Relaxed crystal structures

KNaGa2O4 (I-4), relaxed in r2SCAN:
{"group": "I-4", "cell": {"a": 5.434, "c": 7.581}, "sites": [["Na", "2a", 0, 0, 0], ["K", "2c", 0, 0.5, 0.25], ["Ga", "2b", 0, 0, 0.5], ["Ga", "2d", 0, 0.5, 0.75], ["O", "8g", 0.1506, 0.262, 0.6141]]}
